Relaxed surfaces of CuPt3Ag2 (P-3m1)

Miller indices refer to the conventional cell with roughly a = 2.8 Å, c = 13.7 Å. A slab's termination, or an adsorbate's site, needn't be the most stable one. Unless it was free, the lattice is the bulk crystal's, which may come from another functional.

A (0001) slab (2 Ag, 1 Cu and 3 Pt atoms), relaxed in RPBE with the first 2 atoms held:
6
Lattice="2.8147 0 0 -1.4073 2.4376 0 0 0 25.9727" pbc="T T F"
Ag 0 1.625 12.075
Pt 1.407 0.813 14.521
Ag 1.407 0.813 7.174
Pt 0 0 9.634
Cu 0 0 16.653
Pt 0 1.625 18.774

A (0001) slab with O added as an adsorbate (8 Ag, 4 Cu, 1 O and 12 Pt atoms), relaxed in RPBE with the first 16 atoms held:
25
Lattice="5.6293 0 0 -2.8147 4.8752 0 0 0 25.9727" pbc="T T F"
Ag 1.407 0.813 5.924
Ag 4.222 0.813 5.924
Ag 0 3.25 5.924
Ag 2.815 3.25 5.924
Pt 0 0 8.384
Pt 2.815 0 8.384
Pt -1.407 2.438 8.384
Pt 1.407 2.438 8.384
Ag 0 1.625 10.825
Ag 2.815 1.625 10.825
Ag -1.407 4.063 10.825
Ag 1.407 4.063 10.825
Pt 1.407 0.813 13.271
Pt 4.222 0.813 13.271
Pt 0 3.25 13.271
Pt 2.815 3.25 13.271
Cu 0.005 0.003 15.405
Cu 2.81 0.002 15.405
Cu -1.408 2.437 15.399
Cu 1.407 2.432 15.405
Pt 1.407 4.063 17.492
Pt -0.091 1.678 17.569
Pt 2.905 1.677 17.568
Pt -1.407 3.957 17.569
O 1.406 0.812 18.634

A (0001) slab with O added as an adsorbate (8 Ag, 4 Cu, 1 O and 12 Pt atoms), relaxed in RPBE with the first 16 atoms held:
25
Lattice="5.6293 0 0 -2.8147 4.8752 0 0 0 25.9727" pbc="T T F"
Ag 1.407 0.813 5.924
Ag 4.222 0.813 5.924
Ag 0 3.25 5.924
Ag 2.815 3.25 5.924
Pt 0 0 8.384
Pt 2.815 0 8.384
Pt -1.407 2.438 8.384
Pt 1.407 2.438 8.384
Ag 0 1.625 10.825
Ag 2.815 1.625 10.825
Ag -1.407 4.063 10.825
Ag 1.407 4.063 10.825
Pt 1.407 0.813 13.271
Pt 4.222 0.813 13.271
Pt 0 3.25 13.271
Pt 2.815 3.25 13.271
Cu 0.015 0.009 15.397
Cu 2.799 0.009 15.397
Cu -1.407 2.438 15.421
Cu 1.407 2.42 15.397
Pt 1.407 4.063 17.506
Pt 0.088 1.574 17.594
Pt 2.727 1.574 17.594
Pt -1.407 4.164 17.594
O -1.407 2.438 18.666

A (0001) slab with OH added as an adsorbate (8 Ag, 4 Cu, 1 H, 1 O and 12 Pt atoms), relaxed in RPBE with the first 16 atoms held:
26
Lattice="5.6293 0 0 -2.8147 4.8752 0 0 0 25.9727" pbc="T T F"
Pt 0 1.625 5.949
Pt 2.815 1.625 5.949
Pt -1.407 4.063 5.949
Pt 1.407 4.063 5.949
Cu 0 0 8.069
Cu 2.815 0 8.069
Cu -1.407 2.438 8.069
Cu 1.407 2.438 8.069
Pt 1.407 0.813 10.202
Pt 4.222 0.813 10.202
Pt 0 3.25 10.202
Pt 2.815 3.25 10.202
Ag 0 1.625 12.647
Ag 2.815 1.625 12.647
Ag -1.407 4.063 12.647
Ag 1.407 4.063 12.647
Pt -1.406 2.447 15.082
Pt 1.408 2.437 15.146
Pt -2.807 4.871 15.081
Pt -0.008 4.87 15.082
Ag 4.222 0.813 17.426
Ag 1.407 0.844 17.561
Ag 0.028 3.234 17.564
Ag 2.788 3.235 17.562
O -1.411 4.065 19.193
H -1.427 4.072 20.164

A (0001) slab with OH added as an adsorbate (8 Ag, 4 Cu, 1 H, 1 O and 12 Pt atoms), relaxed in RPBE with the first 16 atoms held:
26
Lattice="5.6293 0 0 -2.8147 4.8752 0 0 0 25.9727" pbc="T T F"
Pt 0 1.625 5.949
Pt 2.815 1.625 5.949
Pt -1.407 4.063 5.949
Pt 1.407 4.063 5.949
Cu 0 0 8.069
Cu 2.815 0 8.069
Cu -1.407 2.438 8.069
Cu 1.407 2.438 8.069
Pt 1.407 0.813 10.202
Pt 4.222 0.813 10.202
Pt 0 3.25 10.202
Pt 2.815 3.25 10.202
Ag 0 1.625 12.647
Ag 2.815 1.625 12.647
Ag -1.407 4.063 12.647
Ag 1.407 4.063 12.647
Pt 2.815 0.006 15.101
Pt 1.413 2.434 15.101
Pt 4.217 2.434 15.101
Pt 2.815 4.874 15.087
Ag 1.43 0.825 17.55
Ag 4.199 0.825 17.55
Ag 0 3.249 17.481
Ag 2.815 3.222 17.55
O 0 0.001 19.205
H 0 0.012 20.176

A (0001) slab with OH added as an adsorbate (8 Ag, 4 Cu, 1 H, 1 O and 12 Pt atoms), relaxed in RPBE with the first 16 atoms held:
26
Lattice="5.6293 0 0 -2.8147 4.8752 0 0 0 25.9727" pbc="T T F"
Ag 1.407 0.813 5.924
Ag 4.222 0.813 5.924
Ag 0 3.25 5.924
Ag 2.815 3.25 5.924
Pt 0 0 8.384
Pt 2.815 0 8.384
Pt -1.407 2.438 8.384
Pt 1.407 2.438 8.384
Ag 0 1.625 10.825
Ag 2.815 1.625 10.825
Ag -1.407 4.063 10.825
Ag 1.407 4.063 10.825
Pt 1.407 0.813 13.271
Pt 4.222 0.813 13.271
Pt 0 3.25 13.271
Pt 2.815 3.25 13.271
Cu 0.003 0.055 15.41
Cu -1.363 2.412 15.407
Cu 1.358 2.408 15.408
Cu 0 4.873 15.379
Pt 2.815 1.62 17.478
Pt -1.407 4.053 17.481
Pt 1.414 4.051 17.475
Pt 0.005 1.616 17.649
O 0.019 1.578 19.664
H -0.813 1.993 19.958
